Relaxed structures: amorphous Ge16Se50Te34

A learned potential made each cell by melting and quenching, and DFT then relaxed it at 0 K.

A cell of the glass, with its volume free (Ge16Se50Te34), relaxed in r2SCAN+rVV10:
100
Lattice="14.8613 0 0 0 14.8613 0 0 0 14.8613" pbc="T T T"
Se 4.249 8.702 0.22
Ge 9.979 6.626 0.361
Se 9.368 4.315 0.49
Ge 13.233 8.639 0.506
Te 7.408 14.088 0.499
Se 2.004 1.651 0.622
Se 12.571 10.974 0.578
Te 10.544 14.765 0.996
Se 8.229 8.021 1.086
Se 7.777 11.476 1.108
Se 5.824 4.998 1.215
Se 13.224 14.693 1.545
Se 11.962 6.979 1.631
Se 0.348 8.464 1.829
Te 4.405 13.839 1.839
Te 1.296 10.892 1.951
Se 0.568 5.121 2.162
Te 4.239 3.468 2.508
Se 12.159 3.444 2.724
Te 1.161 1.317 2.948
Te 6.678 0.046 3.049
Te 10.454 12.521 3.278
Ge 7.991 7.707 3.456
Ge 12.923 13.337 3.451
Te 5.687 8.971 3.619
Te 6.945 11.395 3.559
Te 2.351 13.644 3.596
Te 2.647 5.325 3.713
Se 7.814 5.316 3.808
Se 2.785 10.248 3.804
Ge 13.881 4.599 3.875
Se 14.225 11.36 3.867
Te 10.738 2.675 4.667
Se 9.832 8.633 4.71
Se 13.145 6.718 4.778
Se 13.319 14.754 5.349
Te 9.649 5.05 5.557
Te 9.449 13.781 5.608
Se 6.398 2.262 5.717
Se 14.736 3.298 5.658
Te 2.968 1.139 6.025
Se 5.06 5.929 6.03
Te 12.608 10.849 6.302
Se 1.312 6.911 6.501
Se 6.216 13.345 6.473
Te 8.555 9.811 6.57
Se 12.616 6.072 6.979
Ge 5.273 3.822 7.117
Te 11.966 13.377 7.103
Ge 14.786 5.092 7.201
Te 8.39 2.492 7.391
Te 3.92 13.631 7.364
Ge 3.437 6.842 7.564
Se 3.762 9.207 7.624
Se 3.191 2.931 7.821
Te 8.217 14.592 8.429
Te 14.387 9.29 8.5
Te 8.895 8.101 8.701
Se 6.915 3.969 8.888
Se 0.146 4.038 9.277
Se 6.554 7.251 9.285
Te 0.025 13.674 9.343
Se 6.208 11.365 9.399
Ge 5.207 9.204 9.52
Se 3.7 5.696 9.629
Te 10.728 3.008 9.704
Te 11.843 8.829 9.652
Se 10.612 11.851 9.709
Se 4.702 14.765 9.656
Se 10.436 0.489 9.787
Se 12.323 6.357 10.154
Se 1.773 12.086 10.278
Ge 1.396 5.705 10.441
Se 0.791 8.034 10.405
Te 12.52 11.627 11.285
Ge 3.236 13.725 11.263
Se 3.804 9.086 11.397
Se 13.471 14.129 11.392
Te 6.829 1.037 11.556
Se 9.311 3.998 11.556
Ge 6.344 11.796 11.757
Se 2.055 0.783 11.985
Te 8.222 13.586 12.139
Se 1.429 4.646 12.528
Ge 12.315 6.514 12.52
Se 6.39 6.403 12.733
Se 7.353 9.924 12.796
Se 10.141 7.314 12.973
Se 4.424 12.567 12.96
Se 4.153 3.217 13.122
Ge 5.415 8.555 13.065
Se 13.93 8.142 13.152
Se 12.851 4.352 13.338
Se 10.799 1.112 13.52
Ge 10.631 3.484 13.516
Te 10.902 11.233 13.565
Te 0.548 0.075 13.933
Te 6.476 2.33 14.003
Ge 4.673 5.365 13.998
Te 2.546 6.804 14.072

A cell of the glass, with its volume free (Ge16Se50Te34), relaxed in r2SCAN+rVV10:
100
Lattice="14.7664 0 0 0 14.7664 0 0 0 14.7664" pbc="T T T"
Se 14.429 7.285 0.184
Te 9.289 9.497 0.519
Te 0.605 11.78 0.493
Te 10.066 12.108 0.619
Se 1.358 1.322 0.749
Se 8.264 0.594 0.93
Se 13.014 3.749 0.907
Ge 7.625 2.908 0.956
Se 7.11 6.643 0.952
Se 9.506 4.365 1.09
Ge 1.654 6.738 1.356
Ge 5.023 7.689 1.405
Te 10.754 0.649 1.496
Te 5.156 10.298 1.489
Se 3.974 13.424 1.862
Ge 0.247 3.082 1.991
Se 13.944 13.339 2.003
Te 12.132 11.625 2.513
Se 6.013 3.244 2.648
Se 1.92 8.794 2.596
Se 1.649 4.837 2.798
Se 11.597 6.716 2.91
Ge 6.542 5.556 2.979
Ge 9.959 5.045 3.364
Te 6.075 14.3 3.377
Se 4.606 6.742 3.589
Te 14.353 9.151 3.56
Te 6.898 10.065 3.558
Te 9.88 13.83 3.903
Se 14.268 2.027 3.957
Te 10.561 8.815 3.964
Se 10.88 3.165 4.453
Te 1.726 0.701 4.555
Se 8.161 5.85 4.674
Se 8.258 0.743 4.818
Te 3.421 11.419 5.196
Se 9.055 11.577 5.537
Te 14.693 13.334 5.464
Se 5.33 9.868 5.645
Te 4.51 13.943 5.653
Se 13.817 5.216 5.873
Te 4.869 2.714 6.037
Se 0.094 8.913 6.039
Ge 11.822 4.063 6.455
Te 10.763 8.084 6.632
Ge 13.236 7.324 6.761
Se 12.871 11.593 6.784
Te 10.761 12.921 6.815
Se 7.121 3.144 7.172
Se 5.649 6.246 7.326
Se 0.686 0.089 7.467
Se 12.311 1.95 7.493
Se 2.119 6.587 7.744
Te 8.012 0.914 7.958
Se 3.464 2.859 8.145
Se 10.543 5.087 8.132
Ge 3.866 5.181 8.55
Se 3.243 13.937 8.52
Se 7.196 6.518 9.139
Se 13.457 7.611 9.11
Te 8.165 9.787 9.126
Te 5.705 13.2 9.364
Se 0.297 3.918 9.544
Ge 0.593 6.294 9.515
Se 4.277 9.132 9.531
Te 9.218 12.282 9.541
Te 10.983 2.708 9.597
Se 0.896 10.606 9.581
Se 14.513 14.054 9.558
Ge 1.696 12.797 9.965
Se 11.267 14.738 9.978
Se 6.752 0.714 10.273
Ge 5.466 7.361 10.577
Se 4.269 5.314 10.881
Te 10.185 8.747 10.915
Ge 2.336 9.279 10.919
Te 11.623 11.465 10.909
Ge 13.244 3.494 11.002
Se 1.248 7.292 11.588
Se 2.605 1.216 11.747
Se 5.427 12.108 11.719
Te 7.879 3.146 11.765
Te 8.501 6.704 12.115
Se 12.534 5.446 12.216
Te 10.618 14.322 12.416
Se 13.614 1.641 12.464
Te 2.604 13.21 12.486
Se 6.452 8.13 12.596
Te 10.254 2.304 12.897
Se 12.817 10.506 13.227
Se 0.058 13.189 13.185
Ge 1.071 2.078 13.267
Se 1.409 4.428 13.301
Te 2.804 10.306 13.263
Te 6.722 13.654 13.395
Te 11.429 8.505 13.645
Se 6.288 3.371 13.775
Ge 14.042 5.132 14.048
Se 3.477 6.8 14.584
Te 4.677 0.173 14.746

A cell of the glass, with its volume free (Ge16Se50Te34), relaxed in r2SCAN+rVV10:
100
Lattice="14.7976 0 0 0 14.7976 0 0 0 14.7976" pbc="T T T"
Te 4.555 6.473 0.105
Te 0.185 6.319 0.16
Se 10.524 0.1 0.256
Se 8.452 7.115 0.596
Se 1.019 9.36 0.58
Se 3.329 3.013 0.781
Te 10.579 5.691 0.958
Ge 13.621 10.289 0.996
Te 5.362 12.094 1.418
Te 12.522 1.061 1.541
Se 0.626 13.266 1.466
Se 9.371 3.6 1.697
Te 8.884 9.226 1.961
Te 4.734 8.36 2.069
Se 7.645 12.804 2.544
Se 4.329 14.346 2.68
Te 14.274 6.865 2.878
Se 0.816 1.589 3.309
Se 13.244 10.596 3.329
Ge 14.076 12.853 3.366
Se 13.146 4.708 3.479
Te 6.774 7.104 3.543
Se 12.278 14.421 3.593
Te 2.351 5.329 3.7
Se 4.2 3.519 3.969
Ge 6.328 14.153 3.959
Se 7.311 1.494 4.286
Ge 0.386 3.703 4.291
Te 2.182 8.841 4.645
Te 9.585 4.283 5.116
Te 3.917 10.926 5.154
Se 0.677 12.956 5.292
Ge 0.944 0.527 5.439
Se 10.873 2.137 5.416
Se 7.866 10.139 5.44
Se 9.69 13.257 5.371
Ge 9.004 0.717 5.782
Se 5.502 7.119 5.762
Se 5.831 13.322 6.187
Ge 3.861 3.266 6.279
Te 11.742 8.04 6.272
Ge 5.726 9.426 6.307
Se 0.414 9.542 6.388
Se 3.021 0.987 6.593
Te 9.055 7.42 6.581
Ge 7.907 12.222 6.563
Se 0.245 3.477 6.691
Se 13.955 1.347 6.765
Te 2.737 5.53 7.067
Se 6.008 3.106 7.265
Se 9.283 5.055 7.563
Te 11.865 10.422 7.603
Se 8.247 0.814 8.046
Se 11.833 13.68 8.37
Te 1.377 8.802 8.637
Se 5.477 9.616 8.689
Se 14.018 7.308 8.929
Se 8.291 11.914 8.893
Te 1.487 14.238 8.896
Se 10.846 2.415 9.109
Se 3.773 13.246 9.052
Ge 9.557 13.923 9.107
Se 12.584 3.98 9.21
Ge 5.275 3.629 9.45
Se 3.943 5.639 9.383
Te 6.747 7.494 9.527
Te 11.264 6.042 9.987
Se 0.128 12.305 10.124
Te 12.401 9.676 10.303
Se 3.816 2.089 10.529
Ge 12.855 13.36 10.53
Se 7.331 4.052 10.594
Se 0.606 4.233 10.882
Te 5 14.698 10.877
Ge 14.555 6.459 11.109
Ge 10.921 1.515 11.324
Te 8.601 8.265 11.334
Se 9.249 14.597 11.372
Se 11.415 11.734 11.551
Se 13.088 0.585 11.749
Se 1.625 7.686 12.023
Te 3.936 10.721 12.125
Te 6.499 11.764 12.088
Se 12.455 6.42 12.241
Se 2.425 4.543 12.352
Te 5.981 7.44 12.626
Te 0.611 9.91 12.823
Se 10.66 3.307 12.865
Te 6.536 4.252 13.031
Se 1.464 0.88 13.195
Te 6.984 1.541 13.889
Ge 1.57 3.122 14.055
Te 3.119 12.402 14.172
Se 7.056 10.918 14.393
Te 3.635 0.537 14.541
Ge 9.407 2.146 14.554
Se 12.138 8.868 14.638
Te 10.134 10.481 14.618
Te 13.647 12.578 14.555
Se 14.237 3.848 14.796

A cell of the glass, with its volume free (Ge16Se50Te34), relaxed in r2SCAN+rVV10:
100
Lattice="14.9072 0 0 0 14.9072 0 0 0 14.9072" pbc="T T T"
Se 0.545 6.29 0.004
Se 14.807 2.582 0.233
Te 6.846 2.893 0.188
Se 4.709 6.419 0.222
Te 6.081 10.543 0.267
Te 2.67 13.546 0.548
Se 11.263 1.136 0.878
Te 9.331 7.497 1.042
Se 13.318 9.35 0.962
Se 2.308 9.562 1.055
Se 8.432 13.618 1.65
Te 4.957 4.351 1.722
Ge 13.346 1.747 1.944
Te 12.091 12.343 1.891
Se 4.521 12.75 2.158
Ge 11.049 4.525 2.253
Ge 10.583 14.369 2.41
Se 7.054 9.922 2.544
Se 9.052 3.21 2.6
Se 10.864 6.754 3.012
Te 2.251 5.882 3.075
Te 14.466 14.545 3.056
Se 2.039 0.622 3.187
Te 13.899 8.258 3.193
Ge 1.334 9.403 3.214
Ge 8.475 11.771 3.159
Se 12.927 3.567 3.425
Se 6.741 0.909 3.503
Se 10.719 11.062 3.677
Te 6.386 6.388 3.93
Se 1.068 11.569 4.18
Ge 3.303 12.376 4.2
Ge 7.868 4.273 4.35
Se 2.898 7.999 4.423
Se 10.56 0.139 4.685
Se 6.031 2.75 4.76
Se 2.245 4.205 4.977
Se 3.025 14.612 5.099
Ge 8.219 14.816 5.108
Se 7.433 12.558 5.178
Se 4.587 10.676 5.344
Se 7.305 7.831 5.927
Se 0.29 4.928 6.093
Te 9.692 4.51 6.167
Te 12.991 12.524 6.389
Se 11.403 8.674 6.536
Te 9.393 10.258 6.621
Se 8 0.871 7.26
Te 1.153 7.032 7.321
Ge 8.052 6.113 7.377
Te 4.217 5.715 7.516
Te 10.601 12.559 7.72
Te 4.6 11.193 7.843
Te 14.034 10.516 7.947
Te 5.824 14.556 7.902
Te 2.606 2.35 8.02
Se 12.473 5.409 8.024
Se 1.325 0.107 8.056
Se 6.432 4.542 8.101
Ge 11.223 7.397 8.523
Se 13.396 2.341 8.896
Te 3.043 9.336 9.182
Se 4.696 1.505 9.255
Se 9.006 7.159 9.297
Se 0.951 11.61 9.312
Se 4.619 7.289 9.518
Se 1.067 6.12 9.712
Ge 14.746 0.635 9.807
Se 10.083 3.661 10.001
Ge 13.641 6.061 10.026
Te 7.451 10.92 9.996
Se 13.18 13.832 10.264
Se 9.632 14.812 10.255
Se 12.522 8.137 10.371
Ge 12.204 2.988 10.853
Te 10.114 10.904 10.875
Te 7.532 0.92 11.502
Te 4.571 4.116 11.552
Te 4.317 13.216 11.596
Se 1.056 1.168 11.789
Te 14.781 12.522 11.8
Se 6.782 12.649 11.873
Se 13.355 4.754 11.976
Te 8.652 3.473 12.071
Te 10.225 13.334 12.221
Te 0.691 9.209 12.294
Se 13.131 10.73 12.395
Se 2.253 4.428 12.509
Se 11.982 1.445 12.624
Se 3.185 8.294 12.72
Te 5.037 1.964 13.221
Ge 14.213 1.03 13.425
Te 7.45 8.758 13.539
Se 3.129 11.936 13.488
Te 9.981 9.818 13.596
Ge 2.691 6.306 13.858
Te 11.013 6.632 13.914
Se 14.145 13.767 14.258
Se 11.134 4.223 14.809
Ge 0.431 8.669 14.81

A cell of the glass, with its volume free (Ge16Se50Te34), relaxed in r2SCAN+rVV10:
100
Lattice="14.8244 0 0 0 14.8244 0 0 0 14.8244" pbc="T T T"
Se 11.728 13.54 0.032
Ge 8.074 13.671 0.141
Se 8.196 11.307 0.183
Se 10.826 9.041 0.498
Te 3.792 1.019 1.042
Te 1.568 6.038 1.089
Te 4.099 6.895 1.326
Se 1.348 1.804 1.648
Te 12.77 7.577 1.685
Se 5.411 4.689 1.812
Te 12.725 0.287 1.922
Se 14.204 11.325 1.917
Te 0.351 13.752 1.991
Te 9.419 1.689 2.249
Te 7.742 5.588 2.323
Te 3.616 11.731 2.344
Se 8.29 14.206 2.465
Te 4.364 14.327 3.2
Se 0.208 6.623 3.393
Te 10.809 6.809 3.586
Se 1.473 8.645 3.578
Te 1.538 3.281 3.734
Te 11.101 12.997 3.658
Te 6.106 9.443 4.169
Te 7.185 11.894 4.674
Te 10.56 1.119 4.776
Te 6.788 2.438 4.854
Se 12.206 5.14 4.851
Se 3.335 11.018 4.853
Se 3.298 6.286 4.98
Se 13.75 1.612 5.347
Se 9.625 11.51 5.28
Se 1.081 11.866 5.34
Se 12.911 12.613 5.313
Ge 0.582 9.581 5.604
Se 1.335 1.694 5.677
Se 7.034 5.895 5.832
Te 12.879 9.114 5.84
Se 4.813 2.792 6.407
Ge 4.824 5.165 6.412
Ge 13.058 6.634 6.582
Te 6.607 8.276 6.659
Te 8.964 2.611 6.765
Se 4.541 14.344 6.905
Ge 2.188 6.739 7.041
Te 12.607 0.103 7.077
Se 0.156 5.514 7.48
Se 1.917 9.024 7.499
Se 5.19 10.771 7.927
Se 8.175 13.209 7.939
Te 11.915 2.757 8.182
Se 11.259 6.261 8.173
Ge 5.825 13.018 8.405
Se 1.193 14.277 8.446
Se 3.863 5.882 8.493
Se 12.112 11.589 8.661
Ge 3.422 0.103 8.932
Te 7.955 4.288 9.043
Se 10.339 10.095 9.047
Te 7.103 1.756 9.433
Se 3.531 2.419 9.5
Ge 11.51 8.071 9.676
Te 9.093 14.609 9.83
Se 13.805 8.528 9.901
Se 0.003 2.864 10.043
Se 7.174 7.873 10.023
Ge 5.931 9.922 10.01
Se 4.77 13.656 10.445
Ge 13.33 10.769 10.54
Se 11.093 2.885 10.647
Ge 0.424 13.876 10.652
Se 0.727 11.514 10.882
Se 12.96 14.406 10.96
Se 3.984 9.159 11.119
Ge 1.916 2.192 11.267
Se 7.201 11.483 11.299
Ge 13.125 1.949 11.427
Se 10.559 7.423 11.787
Ge 5.613 7.571 11.849
Se 6.59 1.536 12.024
Se 4.851 5.406 12.172
Se 1.853 0.01 12.276
Te 2.11 5.814 12.349
Se 11.888 11.084 12.409
Te 13.866 5.689 12.493
Te 7.285 3.74 13.068
Se 2.264 3.457 13.247
Ge 11.832 8.855 13.214
Ge 6.44 10.815 13.481
Se 14.144 8.156 13.556
Se 13.466 1.982 13.756
Se 9.979 14.61 13.763
Se 6.518 8.471 13.889
Te 9.992 3.485 13.975
Te 4.175 12.072 14.053
Se 6.022 14.405 14.167
Te 0.131 10.962 14.351
Te 2.604 9.671 14.476
Te 9.028 5.963 14.709
Te 13.081 4.407 14.791

A cell of the glass, with its volume free (Ge16Se50Te34), relaxed in r2SCAN+rVV10:
100
Lattice="14.8074 0 0 0 14.8074 0 0 0 14.8074" pbc="T T T"
Se 13.991 1.834 0.173
Ge 14.155 4.19 0.406
Te 13.533 10.464 0.438
Se 12.07 5.243 0.609
Se 3.968 14.28 0.62
Se 3.169 8.048 0.656
Se 9.079 10.514 0.681
Se 5.115 10.781 0.781
Ge 2.888 5.079 1.013
Te 5.018 3.222 1.228
Se 12.898 12.795 1.304
Te 5.978 13.049 1.633
Te 7.142 6.867 2.201
Te 8.925 2.589 2.445
Se 0.684 4.43 2.395
Se 10.943 8.098 2.429
Ge 8.703 8.951 2.438
Ge 4.608 7.565 2.482
Se 6.729 1.072 2.755
Te 0.114 7.073 2.893
Te 11.668 4.121 2.987
Te 12.641 0.756 3.11
Se 3.936 5.451 3.271
Te 0.308 10.196 3.433
Te 2.007 13.172 3.461
Te 13.808 12.857 3.787
Se 8.173 14.268 3.939
Se 2.756 0.778 3.977
Se 4.242 9.267 4.086
Se 8.09 10.24 4.332
Te 10.999 6.499 4.375
Se 11.021 12.298 4.716
Se 6.953 6.605 5.163
Ge 6.322 8.893 5.204
Te 6.278 13.184 5.235
Te 5.611 2.597 5.361
Te 1.135 7.031 5.399
Te 11.321 0.702 5.536
Se 8.036 3.443 5.56
Se 11.372 3.225 5.916
Se 2.26 3.649 5.854
Se 12.213 9.121 6.05
Ge 2.225 1.28 6.241
Te 0.323 10.756 6.186
Te 2.662 12.245 6.437
Ge 11.307 11.229 6.767
Se 0.092 0.467 6.897
Se 4.298 4.366 6.874
Te 14.092 5.75 6.961
Se 5.906 9.783 7.357
Ge 5.751 1.097 7.642
Se 6.84 6.057 7.643
Se 7.025 13.925 7.556
Te 9.032 2.685 7.838
Ge 12.595 7.679 7.927
Se 3.486 0.653 8.166
Se 3.116 7.032 8.207
Se 9.385 10.915 8.165
Se 10.455 6.66 8.346
Se 12.681 12.419 8.31
Te 14.458 2.513 8.394
Ge 5.421 7.734 8.452
Se 2.843 11.221 8.898
Se 6.775 2.545 9.172
Te 12.103 1.401 9.335
Se 13.623 8.922 9.697
Ge 10.777 12.048 9.7
Se 1.166 12.484 10.001
Ge 10.984 5.632 10.439
Se 13.291 5.078 10.578
Te 2.502 6.296 10.555
Se 9.798 14.053 10.58
Se 6.059 8.208 10.678
Se 3.811 4.125 10.926
Te 7.599 5.768 10.901
Te 5.503 11.537 10.877
Se 9.562 3.833 10.954
Se 4.646 13.92 11.215
Ge 13.254 7.33 11.438
Se 1.519 0.952 11.825
Se 11.259 11.006 11.796
Ge 2.387 13.512 11.809
Te 12.53 1.76 12.013
Se 10.959 7.311 12.133
Se 13.38 14.169 12.324
Se 7.54 11.732 12.428
Ge 11.153 13.327 12.435
Te 5.758 4.547 12.552
Te 14.695 11.04 12.764
Te 4.393 7.991 12.994
Te 0.24 7.585 13.337
Se 0.645 5.013 13.376
Se 2.089 12.088 13.698
Te 8.086 0.339 13.811
Se 6.814 8.036 13.801
Te 4.912 1.392 13.944
Te 1.749 1.653 14.253
Ge 7.026 10.352 14.29
Te 8.957 2.845 14.465
Se 10.161 13.801 14.517
